Relaxed structures from a DFT study of these cases:
- tetrakis(dimethylamido)hafnium adsorbed on a full inhibitor layer of bis(dimethylamino)dimethylsilane (bound by SiMe2(NMe2)2 → SiC4H12N* + C2H6N*; 1.1 per nm²) on bare TiN(100)
- the reaction [C4H12NSi]* + Hf(NMe2)4 → NMe2* + [C4H12NSi]Hf(NMe2)3* (Hf(NMe2)4 = tetrakis(dimethylamido)hafnium) at a full inhibitor layer of bis(dimethylamino)dimethylsilane (bound by SiMe2(NMe2)2 → SiC4H12N* + C2H6N*; 1.1 per nm²) on bare TiN(100)
- tetrakis(dimethylamido)hafnium adsorbed on a full inhibitor layer of bis(dimethylamino)dimethylsilane (bound by SiMe2(NMe2)2 → SiC4H12N* + C2H6N*; 1.1 per nm²), less one molecule per cell, on bare TiN(100)
- the reaction Hf(NMe2)4 → C8H23HfN4* + H* (by C-H scission, on the surface's metal atoms; Hf(NMe2)4 = tetrakis(dimethylamido)hafnium) at a full inhibitor layer of bis(dimethylamino)dimethylsilane (bound by SiMe2(NMe2)2 → SiC4H12N* + C2H6N*; 1.1 per nm²), less one molecule per cell, on bare TiN(100)
- the reaction [C4H12NSi]* + Hf(NMe2)4 → NMe2* + [C4H12NSi]Hf(NMe2)3* (Hf(NMe2)4 = tetrakis(dimethylamido)hafnium) at a full inhibitor layer of bis(dimethylamino)dimethylsilane (bound by SiMe2(NMe2)2 → SiC4H12N* + C2H6N*; 1.1 per nm²), less one molecule per cell, on bare TiN(100)

They can include metastable forms and reference structures, such as a clean host or a free molecule. Learned potentials proposed many of the starting structures, and made any amorphous part.

A slab (C20H60HfN88Si2Ti80), relaxed in r2SCAN+rVV10 with the first 80 atoms held:
251
Lattice="13.3585 0 0 0 13.3585 0 0 0 30" pbc="T T F"
N 0 0 6
N 6.679 0 6
Ti 4.676 0.668 6
Ti 11.355 0.668 6
N 2.672 1.336 6
N 9.351 1.336 6
Ti 0.668 2.004 6
Ti 7.347 2.004 6
N 5.343 2.672 6
N 12.023 2.672 6
Ti 3.34 3.34 6
Ti 10.019 3.34 6
N 1.336 4.008 6
N 8.015 4.008 6
Ti 6.011 4.676 6
Ti 12.691 4.676 6
N 4.008 5.343 6
N 10.687 5.343 6
Ti 2.004 6.011 6
Ti 8.683 6.011 6
N 0 6.679 6
N 6.679 6.679 6
Ti 4.676 7.347 6
Ti 11.355 7.347 6
N 2.672 8.015 6
N 9.351 8.015 6
Ti 0.668 8.683 6
Ti 7.347 8.683 6
N 5.343 9.351 6
N 12.023 9.351 6
Ti 3.34 10.019 6
Ti 10.019 10.019 6
N 1.336 10.687 6
N 8.015 10.687 6
Ti 6.011 11.355 6
Ti 12.691 11.355 6
N 4.008 12.023 6
N 10.687 12.023 6
Ti 2.004 12.691 6
Ti 8.683 12.691 6
Ti 0 0 8.112
Ti 6.679 0 8.112
N 4.676 0.668 8.112
N 11.355 0.668 8.112
Ti 2.672 1.336 8.112
Ti 9.351 1.336 8.112
N 0.668 2.004 8.112
N 7.347 2.004 8.112
Ti 5.343 2.672 8.112
Ti 12.023 2.672 8.112
N 3.34 3.34 8.112
N 10.019 3.34 8.112
Ti 1.336 4.008 8.112
Ti 8.015 4.008 8.112
N 6.011 4.676 8.112
N 12.691 4.676 8.112
Ti 4.008 5.343 8.112
Ti 10.687 5.343 8.112
N 2.004 6.011 8.112
N 8.683 6.011 8.112
Ti 0 6.679 8.112
Ti 6.679 6.679 8.112
N 4.676 7.347 8.112
N 11.355 7.347 8.112
Ti 2.672 8.015 8.112
Ti 9.351 8.015 8.112
N 0.668 8.683 8.112
N 7.347 8.683 8.112
Ti 5.343 9.351 8.112
Ti 12.023 9.351 8.112
N 3.34 10.019 8.112
N 10.019 10.019 8.112
Ti 1.336 10.687 8.112
Ti 8.015 10.687 8.112
N 6.011 11.355 8.112
N 12.691 11.355 8.112
Ti 4.008 12.023 8.112
Ti 10.687 12.023 8.112
N 2.004 12.691 8.112
N 8.683 12.691 8.112
Ti 4.675 0.666 10.111
Ti 11.352 0.671 10.217
N 2.679 1.332 10.235
Ti 0.661 1.963 10.22
Ti 7.357 1.991 10.233
N 5.344 2.657 10.246
N 12.024 2.675 10.241
Ti 3.342 3.317 10.225
Ti 10.01 3.32 10.241
N 1.329 4.001 10.237
N 8.014 4.004 10.243
Ti 6.005 4.659 10.219
Ti 12.666 4.699 10.243
N 4.007 5.345 10.239
N 10.683 5.332 10.25
Ti 2.002 6.018 10.219
Ti 8.715 6.01 10.233
N 0.002 6.68 10.226
N 6.68 6.668 10.239
Ti 11.358 7.337 10.237
Ti 4.68 7.377 10.203
N 2.674 8.023 10.229
N 9.343 8.018 10.233
Ti 0.659 8.675 10.218
Ti 7.318 8.686 10.211
N 12.028 9.365 10.233
Ti 3.378 10.02 10.218
Ti 10.024 10.012 10.215
N 1.344 10.691 10.238
N 8.015 10.695 10.235
Ti 5.996 11.34 10.228
Ti 12.698 11.401 10.213
N 4.007 12.033 10.241
N 10.68 12.027 10.228
Ti 2.006 12.711 10.233
Ti 8.685 12.733 10.218
N 6.667 13.355 10.246
N 0.001 0.003 10.26
N 9.351 1.34 10.269
N 5.346 9.352 10.255
Ti 2.582 1.371 12.241
Ti 5.347 2.736 12.248
Ti 12.046 2.662 12.228
Ti 1.346 4.014 12.212
Ti 8.004 3.999 12.228
Ti 3.988 5.34 12.222
Ti 0.107 6.655 12.231
Ti 6.668 6.652 12.222
Ti 2.689 8.04 12.217
Ti 9.268 8.062 12.213
Ti 12.054 9.452 12.205
Ti 1.336 10.699 12.212
Ti 8.005 10.686 12.209
Ti 3.999 11.928 12.246
Ti 10.664 12.033 12.221
Ti 6.738 13.344 12.243
N 11.361 0.668 12.294
Ti 10.639 5.252 12.322
N 4.671 7.323 12.333
N 8.662 12.68 12.333
N 0.673 2.014 12.365
N 7.333 1.997 12.383
N 3.339 3.334 12.391
N 10.022 3.331 12.425
N 6.003 4.663 12.4
N 12.699 4.683 12.389
N 2.02 6.021 12.395
N 8.675 6.018 12.375
N 0.673 8.698 12.373
N 7.356 8.67 12.372
N 3.334 10.024 12.352
N 10.014 10.027 12.376
N 6.015 11.367 12.376
N 12.684 11.356 12.378
N 2.028 12.69 12.365
Ti 9.366 1.346 12.526
Ti 5.374 9.328 12.493
Ti 13.351 13.329 12.534
N 11.37 7.401 12.652
N 4.703 0.678 12.995
Si 11.449 7.216 14.361
N 13.323 0.005 14.544
N 9.498 0.987 14.534
N 5.296 9.261 14.501
H 10.853 12.712 14.517
Si 4.244 0.477 14.617
H 6.437 2.471 14.564
H 0.588 6.569 14.62
H 4.344 11.257 14.614
H 7.427 0.424 14.682
H 12.898 2.046 14.733
N 10.718 5.626 14.709
H 3.302 8.63 14.663
H 1.914 1.233 14.755
H 7.206 10.056 14.83
H 0.479 11.345 14.815
H 9.154 12.259 14.824
H 2.997 2.642 14.864
H 12.574 4.654 14.938
H 8.787 6.456 14.932
H 9.483 8.691 15.003
C 9.91 13.044 15
C 13.189 7.213 15.088
H 0.232 8.229 15.084
H 2.777 11.917 15.141
C 2.864 1.602 15.169
H 8.992 2.875 15.224
H 11.165 3.623 15.152
H 8.868 4.726 15.186
C 4.245 8.61 15.227
H 11.02 9.511 15.193
C 3.856 12.082 15.164
H 6.421 12.369 15.208
C 12.913 1.133 15.337
C 11.568 4.616 15.349
C 10.522 8.543 15.315
C 9.403 5.664 15.353
C 6.414 9.511 15.357
C 0.123 12.21 15.386
C 6.774 0.009 15.468
H 4.468 7.55 15.46
C 9.354 1.922 15.608
C 6.008 2.335 15.566
H 5.129 2.97 15.686
N 5.626 0.91 15.763
H 11.917 1.002 15.781
H 6.878 8.585 15.759
H 12.536 11.901 15.875
H 13.115 6.873 16.127
H 10.135 13.04 16.078
H 0.246 1.323 16.179
H 10.294 2.118 16.153
H 4.036 9.115 16.19
H 6.122 10.12 16.235
H 4.192 11.907 16.198
H 0.842 12.392 16.206
H 2.752 1.569 16.257
H 6.776 2.64 16.275
H 7.446 13.275 16.335
H 8.641 1.594 16.39
H 11.615 4.761 16.439
H 9.495 5.817 16.439
H 10.517 8.297 16.383
H 2.812 12.632 17.713
H 7.463 10.563 17.81
Hf 5.515 0.483 17.966
H 1.733 0.632 17.999
H 8.064 12.214 17.967
H 5.62 3.387 18.23
H 7.361 3.698 18.225
C 2.559 0.054 18.436
H 5.129 10.051 18.449
C 7.394 11.475 18.415
N 6.026 11.964 18.493
N 3.702 0.901 18.732
N 6.808 1.748 18.841
C 6.555 3.176 18.76
H 8.909 1.889 19.021
C 5.155 10.956 19.072
H 2.581 2.636 19.179
H 4.134 11.327 19.169
H 2.18 12.924 19.344
H 7.786 11.245 19.416
C 8.042 1.471 19.551
C 3.33 1.973 19.636
H 8.193 0.398 19.661
H 6.473 3.622 19.761
H 4.197 2.572 19.912
H 5.501 10.663 20.073
H 2.893 1.571 20.56
H 8.022 1.912 20.556

A slab (C14H42HfN86SiTi80), relaxed in r2SCAN+rVV10 with the first 80 atoms held:
224
Lattice="13.3585 0 0 0 13.3585 0 0 0 27.5" pbc="T T F"
N 0 0 6
N 6.679 0 6
Ti 4.676 0.668 6
Ti 11.355 0.668 6
N 2.672 1.336 6
N 9.351 1.336 6
Ti 0.668 2.004 6
Ti 7.347 2.004 6
N 5.343 2.672 6
N 12.023 2.672 6
Ti 3.34 3.34 6
Ti 10.019 3.34 6
N 1.336 4.008 6
N 8.015 4.008 6
Ti 6.011 4.676 6
Ti 12.691 4.676 6
N 4.008 5.343 6
N 10.687 5.343 6
Ti 2.004 6.011 6
Ti 8.683 6.011 6
N 0 6.679 6
N 6.679 6.679 6
Ti 4.676 7.347 6
Ti 11.355 7.347 6
N 2.672 8.015 6
N 9.351 8.015 6
Ti 0.668 8.683 6
Ti 7.347 8.683 6
N 5.343 9.351 6
N 12.023 9.351 6
Ti 3.34 10.019 6
Ti 10.019 10.019 6
N 1.336 10.687 6
N 8.015 10.687 6
Ti 6.011 11.355 6
Ti 12.691 11.355 6
N 4.008 12.023 6
N 10.687 12.023 6
Ti 2.004 12.691 6
Ti 8.683 12.691 6
Ti 0 0 8.112
Ti 6.679 0 8.112
N 4.676 0.668 8.112
N 11.355 0.668 8.112
Ti 2.672 1.336 8.112
Ti 9.351 1.336 8.112
N 0.668 2.004 8.112
N 7.347 2.004 8.112
Ti 5.343 2.672 8.112
Ti 12.023 2.672 8.112
N 3.34 3.34 8.112
N 10.019 3.34 8.112
Ti 1.336 4.008 8.112
Ti 8.015 4.008 8.112
N 6.011 4.676 8.112
N 12.691 4.676 8.112
Ti 4.008 5.343 8.112
Ti 10.687 5.343 8.112
N 2.004 6.011 8.112
N 8.683 6.011 8.112
Ti 0 6.679 8.112
Ti 6.679 6.679 8.112
N 4.676 7.347 8.112
N 11.355 7.347 8.112
Ti 2.672 8.015 8.112
Ti 9.351 8.015 8.112
N 0.668 8.683 8.112
N 7.347 8.683 8.112
Ti 5.343 9.351 8.112
Ti 12.023 9.351 8.112
N 3.34 10.019 8.112
N 10.019 10.019 8.112
Ti 1.336 10.687 8.112
Ti 8.015 10.687 8.112
N 6.011 11.355 8.112
N 12.691 11.355 8.112
Ti 4.008 12.023 8.112
Ti 10.687 12.023 8.112
N 2.004 12.691 8.112
N 8.683 12.691 8.112
Ti 4.696 0.66 10.206
Ti 11.361 0.689 10.222
N 2.674 1.333 10.232
N 9.357 1.343 10.235
Ti 0.646 2.015 10.216
Ti 7.343 1.99 10.235
N 5.346 2.667 10.232
Ti 3.343 3.327 10.22
Ti 10.051 3.352 10.244
N 1.325 4.012 10.241
N 8.019 4.007 10.227
Ti 6.006 4.669 10.218
N 10.686 5.346 10.233
N 4.002 5.353 10.231
Ti 1.978 6.016 10.215
Ti 8.709 6.015 10.22
N 6.68 6.68 10.23
Ti 11.38 7.32 10.247
Ti 4.676 7.375 10.196
N 2.668 8.017 10.229
N 9.347 8.02 10.23
Ti 0.656 8.663 10.232
Ti 7.306 8.702 10.216
N 12.023 9.346 10.238
Ti 3.377 10.014 10.228
Ti 10.022 10.009 10.214
N 1.34 10.679 10.238
N 8.017 10.686 10.235
Ti 6.003 11.354 10.239
Ti 12.69 11.356 10.204
N 4.011 12.025 10.237
N 10.683 12.027 10.239
Ti 2.014 12.691 10.223
Ti 8.663 12.697 10.232
N 0 13.356 10.23
N 6.678 13.353 10.243
N 12.024 2.68 10.257
N 0.001 6.672 10.265
N 5.343 9.355 10.259
Ti 12.663 4.687 10.356
Ti 2.595 1.354 12.21
Ti 9.367 1.353 12.223
Ti 5.351 2.764 12.228
Ti 1.385 4.007 12.226
Ti 7.998 3.998 12.212
Ti 4.001 5.349 12.207
Ti 6.671 6.669 12.21
Ti 2.686 8.033 12.215
Ti 9.343 8.042 12.214
Ti 12.021 9.362 12.225
Ti 1.314 10.687 12.219
Ti 8.018 10.676 12.222
Ti 3.97 11.933 12.235
Ti 10.68 12.026 12.227
Ti 0.003 13.33 12.216
N 0.684 1.993 12.333
Ti 10.593 5.371 12.315
N 2.025 6.016 12.328
N 8.641 6.03 12.317
N 4.666 7.33 12.325
N 6.014 11.361 12.348
Ti 6.807 13.345 12.314
N 11.362 0.651 12.381
N 7.347 2.012 12.375
Ti 12.059 2.621 12.382
N 3.336 3.341 12.394
N 10.002 3.333 12.385
N 6.006 4.685 12.401
Ti 0.046 6.699 12.395
N 11.343 7.37 12.376
N 0.673 8.695 12.39
N 7.351 8.681 12.362
N 3.334 10.018 12.373
N 10.021 10.018 12.39
N 12.688 11.351 12.381
N 2.002 12.687 12.384
N 8.708 12.687 12.401
N 12.673 4.68 12.549
Ti 5.366 9.328 12.533
N 4.654 0.676 12.698
Si 4.902 0.544 14.403
H 9.083 7.291 14.54
N 5.32 9.173 14.533
H 9.051 3.746 14.617
N 6.607 0.055 14.659
N 12.324 2.614 14.666
H 8.121 5.255 14.724
N 10.213 5.51 14.67
N 0.232 6.455 14.663
H 3.229 9.05 14.674
H 0.191 0.88 14.803
H 1.071 2.407 14.825
Hf 12.187 4.8 14.788
H 2.356 6.314 14.809
H 10.825 7.531 14.821
H 3.931 11.585 14.772
H 7.367 2.019 14.864
H 5.195 3.02 14.883
H 1.531 4.773 14.856
H 7.392 9.184 14.89
H 6.191 11.339 14.856
H 10.243 2.391 14.966
H 12.582 8.286 14.991
H 8.549 0.719 15.085
H 11.173 0.907 15.134
C 9.032 4.741 15.064
C 9.977 6.9 15.064
H 7.894 11.804 15.056
H 2.763 12.867 15.136
C 0.151 1.924 15.164
C 1.447 5.829 15.182
C 4.13 8.713 15.2
C 3.819 12.593 15.197
C 7.514 1.025 15.28
C 11.182 1.987 15.339
C 4.631 2.174 15.296
H 3.575 2.458 15.254
H 4.097 7.607 15.267
C 6.468 8.797 15.322
C 6.857 12.098 15.264
C 0.038 7.697 15.413
H 6.581 7.694 15.396
H 0.94 8.321 15.354
H 9.755 6.994 16.134
H 8.955 4.627 16.153
H 4.061 9.091 16.235
H 0.152 1.88 16.259
H 4.92 2.084 16.348
H 1.461 5.84 16.277
H 4.089 12.493 16.254
H 7.377 1.061 16.369
H 11.219 2.137 16.428
H 6.388 9.168 16.358
H 6.737 12.134 16.356
H 13.18 7.5 16.473
N 12.269 4.722 16.886
H 0.819 3.805 17.014
H 10.397 5.591 17.322
C 0.007 4.158 17.651
C 11.267 5.176 17.827
H 13.034 3.305 18.267
H 0.436 4.897 18.349
H 10.913 4.352 18.47
H 11.66 5.953 18.504

A slab (C14H42HfN86SiTi80), relaxed in r2SCAN+rVV10 with the first 80 atoms held:
224
Lattice="13.3585 0 0 0 13.3585 0 0 0 27.5" pbc="T T F"
N 0 0 6
N 6.679 0 6
Ti 4.676 0.668 6
Ti 11.355 0.668 6
N 2.672 1.336 6
N 9.351 1.336 6
Ti 0.668 2.004 6
Ti 7.347 2.004 6
N 5.343 2.672 6
N 12.023 2.672 6
Ti 3.34 3.34 6
Ti 10.019 3.34 6
N 1.336 4.008 6
N 8.015 4.008 6
Ti 6.011 4.676 6
Ti 12.691 4.676 6
N 4.008 5.343 6
N 10.687 5.343 6
Ti 2.004 6.011 6
Ti 8.683 6.011 6
N 0 6.679 6
N 6.679 6.679 6
Ti 4.676 7.347 6
Ti 11.355 7.347 6
N 2.672 8.015 6
N 9.351 8.015 6
Ti 0.668 8.683 6
Ti 7.347 8.683 6
N 5.343 9.351 6
N 12.023 9.351 6
Ti 3.34 10.019 6
Ti 10.019 10.019 6
N 1.336 10.687 6
N 8.015 10.687 6
Ti 6.011 11.355 6
Ti 12.691 11.355 6
N 4.008 12.023 6
N 10.687 12.023 6
Ti 2.004 12.691 6
Ti 8.683 12.691 6
Ti 0 0 8.112
Ti 6.679 0 8.112
N 4.676 0.668 8.112
N 11.355 0.668 8.112
Ti 2.672 1.336 8.112
Ti 9.351 1.336 8.112
N 0.668 2.004 8.112
N 7.347 2.004 8.112
Ti 5.343 2.672 8.112
Ti 12.023 2.672 8.112
N 3.34 3.34 8.112
N 10.019 3.34 8.112
Ti 1.336 4.008 8.112
Ti 8.015 4.008 8.112
N 6.011 4.676 8.112
N 12.691 4.676 8.112
Ti 4.008 5.343 8.112
Ti 10.687 5.343 8.112
N 2.004 6.011 8.112
N 8.683 6.011 8.112
Ti 0 6.679 8.112
Ti 6.679 6.679 8.112
N 4.676 7.347 8.112
N 11.355 7.347 8.112
Ti 2.672 8.015 8.112
Ti 9.351 8.015 8.112
N 0.668 8.683 8.112
N 7.347 8.683 8.112
Ti 5.343 9.351 8.112
Ti 12.023 9.351 8.112
N 3.34 10.019 8.112
N 10.019 10.019 8.112
Ti 1.336 10.687 8.112
Ti 8.015 10.687 8.112
N 6.011 11.355 8.112
N 12.691 11.355 8.112
Ti 4.008 12.023 8.112
Ti 10.687 12.023 8.112
N 2.004 12.691 8.112
N 8.683 12.691 8.112
N 0.001 0.004 10.229
Ti 4.699 0.666 10.2
Ti 11.366 0.691 10.207
N 2.676 1.334 10.242
N 9.357 1.342 10.225
Ti 0.658 2.03 10.249
Ti 7.343 1.985 10.233
N 5.345 2.668 10.237
N 12.027 2.681 10.244
Ti 3.331 3.332 10.236
Ti 10.051 3.355 10.229
N 1.337 4.01 10.246
N 8.027 4.017 10.24
Ti 6.007 4.667 10.227
N 4.005 5.353 10.231
Ti 1.978 5.999 10.22
Ti 8.715 6.049 10.232
N 6.683 6.676 10.24
Ti 11.353 7.33 10.22
Ti 4.682 7.375 10.206
N 2.666 8.012 10.232
N 9.343 8.018 10.228
Ti 0.654 8.656 10.228
Ti 7.324 8.689 10.22
N 12.019 9.351 10.235
Ti 3.369 10.016 10.219
Ti 10.004 9.975 10.21
N 1.338 10.678 10.236
N 8.015 10.685 10.236
Ti 6.003 11.345 10.234
Ti 12.69 11.359 10.202
N 4.009 12.027 10.24
N 10.68 12.019 10.232
Ti 2.008 12.696 10.228
Ti 8.66 12.699 10.233
N 6.676 13.349 10.245
Ti 12.7 4.676 10.333
N 10.698 5.343 10.272
N 13.352 6.673 10.271
N 5.344 9.352 10.255
Ti 2.599 1.343 12.232
Ti 9.354 1.349 12.214
Ti 5.379 2.764 12.241
Ti 8.029 4.012 12.217
Ti 4.018 5.353 12.217
Ti 6.685 6.666 12.229
Ti 2.668 8.022 12.213
Ti 12.014 9.373 12.221
Ti 1.311 10.686 12.217
Ti 8.014 10.672 12.224
Ti 3.974 11.942 12.228
Ti 10.674 12.026 12.209
Ti -0.001 13.324 12.219
N 11.347 0.641 12.325
N 10.012 3.344 12.341
Ti 1.402 4.036 12.341
N 2.007 6.038 12.323
N 4.664 7.325 12.322
N 11.345 7.387 12.258
N 7.332 8.686 12.335
N 10.02 10.035 12.339
N 6.007 11.352 12.334
Ti 6.805 13.324 12.322
N 0.686 1.981 12.387
N 7.357 2.009 12.384
Ti 12.01 2.603 12.354
N 3.366 3.332 12.366
N 6.021 4.686 12.395
Ti 10.671 5.363 12.352
N 8.683 6.012 12.383
Ti 13.347 6.719 12.447
Ti 9.335 8.046 12.411
N 0.661 8.697 12.392
N 3.333 10.02 12.358
N 12.681 11.354 12.38
N 2.003 12.683 12.391
N 8.707 12.679 12.399
N 12.71 4.641 12.489
Ti 5.337 9.325 12.557
N 4.661 0.664 12.736
H 9.306 8.146 14.175
H 10.698 6.753 14.292
Si 4.998 0.659 14.437
H 3.639 4.983 14.533
N 12.848 6.608 14.522
N 5.209 9.156 14.521
H 9.91 1.634 14.573
N 11.86 2.424 14.586
H 0.059 0.982 14.652
H 2.359 2.246 14.669
H 5.998 2.965 14.681
N 1.626 4.258 14.672
H 2.365 6.214 14.718
H 3.127 9.403 14.702
N 6.608 13.272 14.668
Hf 12.857 4.409 14.824
C 11.468 6.14 14.773
H 7.266 8.78 14.849
H 5.893 11.263 14.83
H 11.78 0.326 14.851
H 7.732 1.691 14.911
H 9.985 3.383 14.868
C 2.664 5.214 15.012
H 7.634 11.469 15.026
H 3.676 11.978 15.028
C 12.435 1.176 15.092
C 5.185 2.391 15.143
C 10.487 2.435 15.068
H 4.28 2.981 15.057
H 8.593 0.18 15.248
C 3.969 8.944 15.226
C 6.655 11.919 15.241
C 1.848 2.968 15.32
H 0.988 7.88 15.294
C 6.293 8.612 15.31
H 12.724 8.589 15.263
H 2.748 0.075 15.358
C 7.638 0.702 15.351
H 6.18 7.516 15.443
C 13.284 7.656 15.432
H 3.756 7.865 15.353
C 3.753 13.006 15.403
H 0.902 2.505 15.617
H 11.226 6.204 15.843
H 10.435 2.218 16.144
H 2.874 5.216 16.089
H 12.553 1.202 16.186
H 5.44 2.324 16.206
H 2.432 3.069 16.241
H 4.002 9.367 16.244
H 6.304 9.044 16.324
H 6.552 11.958 16.334
H 7.427 0.801 16.424
H 13.126 7.363 16.478
H 4.05 12.934 16.454
N 12.805 4.399 16.91
H 10.696 4.295 16.953
H 1.479 4.694 17.367
C 11.548 4.364 17.63
C 0.518 4.574 17.863
H 11.406 5.277 18.233
H 11.496 3.511 18.325
H 0.359 5.468 18.486
H 0.602 3.72 18.556

A slab (C14H42HfN86SiTi80), relaxed in r2SCAN+rVV10 with the first 80 atoms held:
224
Lattice="13.3585 0 0 0 13.3585 0 0 0 27.5" pbc="T T F"
N 0 0 6
N 6.679 0 6
Ti 4.676 0.668 6
Ti 11.355 0.668 6
N 2.672 1.336 6
N 9.351 1.336 6
Ti 0.668 2.004 6
Ti 7.347 2.004 6
N 5.343 2.672 6
N 12.023 2.672 6
Ti 3.34 3.34 6
Ti 10.019 3.34 6
N 1.336 4.008 6
N 8.015 4.008 6
Ti 6.011 4.676 6
Ti 12.691 4.676 6
N 4.008 5.343 6
N 10.687 5.343 6
Ti 2.004 6.011 6
Ti 8.683 6.011 6
N 0 6.679 6
N 6.679 6.679 6
Ti 4.676 7.347 6
Ti 11.355 7.347 6
N 2.672 8.015 6
N 9.351 8.015 6
Ti 0.668 8.683 6
Ti 7.347 8.683 6
N 5.343 9.351 6
N 12.023 9.351 6
Ti 3.34 10.019 6
Ti 10.019 10.019 6
N 1.336 10.687 6
N 8.015 10.687 6
Ti 6.011 11.355 6
Ti 12.691 11.355 6
N 4.008 12.023 6
N 10.687 12.023 6
Ti 2.004 12.691 6
Ti 8.683 12.691 6
Ti 0 0 8.112
Ti 6.679 0 8.112
N 4.676 0.668 8.112
N 11.355 0.668 8.112
Ti 2.672 1.336 8.112
Ti 9.351 1.336 8.112
N 0.668 2.004 8.112
N 7.347 2.004 8.112
Ti 5.343 2.672 8.112
Ti 12.023 2.672 8.112
N 3.34 3.34 8.112
N 10.019 3.34 8.112
Ti 1.336 4.008 8.112
Ti 8.015 4.008 8.112
N 6.011 4.676 8.112
N 12.691 4.676 8.112
Ti 4.008 5.343 8.112
Ti 10.687 5.343 8.112
N 2.004 6.011 8.112
N 8.683 6.011 8.112
Ti 0 6.679 8.112
Ti 6.679 6.679 8.112
N 4.676 7.347 8.112
N 11.355 7.347 8.112
Ti 2.672 8.015 8.112
Ti 9.351 8.015 8.112
N 0.668 8.683 8.112
N 7.347 8.683 8.112
Ti 5.343 9.351 8.112
Ti 12.023 9.351 8.112
N 3.34 10.019 8.112
N 10.019 10.019 8.112
Ti 1.336 10.687 8.112
Ti 8.015 10.687 8.112
N 6.011 11.355 8.112
N 12.691 11.355 8.112
Ti 4.008 12.023 8.112
Ti 10.687 12.023 8.112
N 2.004 12.691 8.112
N 8.683 12.691 8.112
N 6.682 0.006 10.248
Ti 4.7 0.661 10.224
Ti 11.364 0.689 10.218
N 2.682 1.341 10.235
N 9.356 1.342 10.236
Ti 0.658 2.013 10.216
Ti 7.352 2.023 10.244
N 5.348 2.669 10.246
N 12.024 2.679 10.247
Ti 10.03 3.349 10.231
Ti 3.359 3.365 10.225
N 1.328 4.012 10.247
N 8.017 4.009 10.25
Ti 6.003 4.671 10.23
N 4.008 5.349 10.232
N 10.683 5.345 10.212
Ti 2.005 6.005 10.23
Ti 8.69 5.986 10.208
N 6.675 6.681 10.231
Ti 4.659 7.336 10.212
Ti 11.372 7.328 10.235
N 2.663 8.013 10.237
N 9.34 8.017 10.228
Ti 0.654 8.653 10.236
Ti 7.299 8.705 10.214
N 12.021 9.346 10.235
Ti 3.38 10.009 10.227
Ti 10.023 10.016 10.21
N 1.341 10.673 10.239
N 8.015 10.688 10.234
Ti 6.003 11.355 10.238
Ti 12.69 11.353 10.204
N 4.01 12.023 10.235
N 10.684 12.028 10.237
Ti 2.012 12.686 10.221
Ti 8.659 12.699 10.234
N 0.001 13.355 10.229
Ti 12.665 4.688 10.334
N 0.002 6.669 10.266
N 5.339 9.347 10.257
Ti 2.595 1.349 12.208
Ti 9.37 1.349 12.225
Ti 5.367 2.772 12.246
Ti 1.376 4.013 12.237
Ti 6.67 6.667 12.214
Ti 2.673 8.022 12.229
Ti 9.341 8.046 12.206
Ti 12.017 9.357 12.225
Ti 1.31 10.685 12.219
Ti 8.017 10.678 12.221
Ti 3.971 11.932 12.233
Ti 10.681 12.024 12.224
Ti 0.004 13.33 12.215
N 0.688 1.992 12.341
N 10.028 3.319 12.321
Ti 10.594 5.374 12.269
N 2.005 6.015 12.343
N 8.646 6.062 12.255
N 4.665 7.341 12.303
N 6.013 11.359 12.343
Ti 6.805 13.341 12.32
N 11.365 0.648 12.365
N 7.36 2.019 12.392
Ti 12.065 2.623 12.367
N 3.337 3.331 12.363
Ti 8.044 4.01 12.441
N 6.026 4.686 12.372
Ti 4 5.359 12.432
Ti 0 6.683 12.409
N 11.327 7.365 12.371
N 0.664 8.691 12.39
N 7.346 8.685 12.361
N 3.331 10.015 12.368
N 10.019 10.02 12.385
N 12.688 11.348 12.381
N 2.001 12.684 12.381
N 8.71 12.685 12.401
N 12.656 4.673 12.525
Ti 5.363 9.325 12.555
N 4.658 0.672 12.673
H 4.04 5.332 14.207
Si 4.89 0.543 14.39
C 8.693 4.522 14.542
N 9.986 5.281 14.534
H 9.038 7.179 14.491
N 5.292 9.147 14.526
N 6.588 0.035 14.649
N 12.234 2.613 14.622
N 0.004 6.478 14.668
H 3.194 9.079 14.664
H 3.876 11.586 14.739
H 10.142 2.426 14.836
Hf 11.981 4.776 14.79
H 2.14 6.319 14.842
H 6.153 11.322 14.848
H 0.1 0.901 14.907
H 7.363 1.995 14.874
H 0.974 2.434 14.863
H 5.154 3.038 14.871
H 12.314 8.3 14.899
H 7.363 9.117 14.892
H 11.04 0.912 15.006
H 1.302 4.809 14.966
H 7.925 5.18 14.971
H 8.524 0.684 15.128
C 9.794 6.626 15.077
H 10.717 7.209 15.061
H 7.859 11.772 15.057
H 2.74 12.889 15.123
C 0.047 1.965 15.2
C 11.057 1.987 15.236
H 3.554 2.45 15.227
H 8.773 3.671 15.231
C 1.218 5.881 15.233
H 4.027 7.612 15.25
C 4.082 8.713 15.191
C 3.791 12.595 15.168
C 7.488 1.001 15.294
C 4.611 2.17 15.267
H 0.671 8.388 15.283
C 6.428 8.777 15.34
C 6.823 12.076 15.257
C 13.14 7.749 15.356
H 6.5 7.68 15.468
H 9.414 6.597 16.104
H 4.026 9.101 16.222
H 4.073 12.482 16.221
H 0.01 1.995 16.297
H 4.897 2.08 16.32
H 11.054 2.112 16.327
H 1.222 5.953 16.326
H 6.697 12.117 16.348
H 7.32 1.038 16.378
H 12.909 7.597 16.421
H 6.355 9.206 16.353
N 11.902 4.653 16.865
H 9.804 4.814 17.046
H 0.57 4.121 17.18
C 13.013 4.322 17.738
C 10.694 4.721 17.667
H 12.792 3.424 18.336
H 10.573 3.809 18.274
H 10.714 5.566 18.374
H 13.234 5.13 18.454
